Relaxed crystal structures

Na2YTe2Cl (P-3m1), relaxed in r2SCAN:
{"group": "P-3m1", "cell": {"a": 4.345, "c": 10.618}, "sites": [["Y", "1a", 0, 0, 0], ["Te", "2d", "1/3", "2/3", 0.1677], ["Na", "2d", "2/3", "1/3", 0.3586], ["Cl", "1b", 0, 0, 0.5]]}

NaYTe2 (R3m), relaxed in r2SCAN:
{"group": "R3m", "cell": {"a": 4.39, "c": 23.402}, "sites": [["Y", "3a", 0, 0, 0], ["Na", "3a", 0, 0, 0.1691], ["Te", "3a", 0, 0, 0.4092], ["Te", "3a", 0, 0, 0.5912]]}

Na5Y2Te4Cl3 (P3m1), relaxed in r2SCAN:
{"group": "P3m1", "cell": {"a": 4.306, "c": 24.582}, "sites": [["Na", "1b", "1/3", "2/3", 0.998], ["Te", "1a", 0, 0, 0.086], ["Y", "1b", "1/3", "2/3", 0.1597], ["Te", "1c", "2/3", "1/3", 0.2328], ["Na", "1a", 0, 0, 0.3155], ["Cl", "1b", "1/3", "2/3", 0.3771], ["Na", "1c", "2/3", "1/3", 0.4382], ["Cl", "1a", 0, 0, 0.4994], ["Na", "1b", "1/3", "2/3", 0.5603], ["Cl", "1c", "2/3", "1/3", 0.6217], ["Na", "1a", 0, 0, 0.683], ["Te", "1b", "1/3", "2/3", 0.7661], ["Y", "1c", "2/3", "1/3", 0.8391], ["Te", "1a", 0, 0, 0.9124]]}

NaCl (Fm-3m), relaxed in PBE:
{"group": "Fm-3m", "cell": {"a": 5.698}, "sites": [["Na", "4a", 0, 0, 0], ["Cl", "4b", 0.5, 0.5, 0.5]]}

Na5Ge4Cl (P-42m), relaxed in PBE:
{"group": "P-42m", "cell": {"a": 6.741, "c": 6.226}, "sites": [["Cl", "1a", 0, 0, 0], ["Na", "1c", 0, 0, 0.5], ["Na", "4n", 0.2751, 0.2751, 0.1188], ["Ge", "4n", 0.3536, 0.3536, 0.6303]]}

Na2ICl (P3m1), relaxed in r2SCAN:
{"group": "P3m1", "cell": {"a": 4.257, "c": 14.217}, "sites": [["Na", "1b", "1/3", "2/3", 0.998], ["I", "1a", 0, 0, 0.1445], ["Na", "1b", "1/3", "2/3", 0.2843], ["Cl", "1c", "2/3", "1/3", 0.3918], ["Na", "1a", 0, 0, 0.4989], ["Cl", "1b", "1/3", "2/3", 0.6059], ["Na", "1c", "2/3", "1/3", 0.7134], ["I", "1a", 0, 0, 0.8526]]}
